Crystal record: Mg2YPO2 (I4/mmm)

This crystal was built from Mg2ScPO2 (I4/mmm; itself a randomly generated crystal) by replacing Sc by Y.

VASP relaxed the cell in PBEsol, with PBE PAW potentials (O, Mg, P, Y_sv), a 520 eV cutoff, Gaussian smearing of 0.1 eV. A copy was also relaxed with the machine-learned potential SevenNet-l3i5.

Computing times, on virtual CPUs of a shared server
Method | k-points | One run
PBEsol (VASP) | 10×10×10 | 95 s on 1 CPU
SevenNet-l3i5 | n/a | under 1 s on 1 CPU
One run is the wall time to compute the 6-atom cell from scratch, at fixed geometry with those k-points, plus any analysis of its bands, orbitals and charges, which differs between methods.

A machine-learned potential finds that this structure, once disturbed, distorts and gains at least 35 meV per atom. The density of states is a broadened average over interpolated bands, and can be 20% or more from the value at the Fermi level itself. The formation energy's elemental references include orthorhombic P.

data_Mg2YPO2
_symmetry_space_group_name_H-M 'I4/mmm'
_symmetry_Int_Tables_number 139
_cell_length_a 3.924
_cell_length_b 3.924
_cell_length_c 11.451
_cell_angle_alpha 90
_cell_angle_beta 90
_cell_angle_gamma 90
loop_
_atom_site_label
_atom_site_fract_x
_atom_site_fract_y
_atom_site_fract_z
O1 0 0 0.2985
Mg1 0 0.5 0.25
P1 0 0 0
Y1 0 0 0.5

At 0 K, SevenNet-l3i5 finds it unstable, with imaginary vibration at the zone centre (down to 93i cm⁻¹).

Formation energy (eV/atom): PBEsol gives −2.254, SevenNet-l3i5 gives −2.154
Volume per atom (Å³): PBEsol gives 14.69, SevenNet-l3i5 gives 15.05
Density of states at E_F (states/eV per atom): PBEsol gives 0.02

It has no band gap in PBEsol.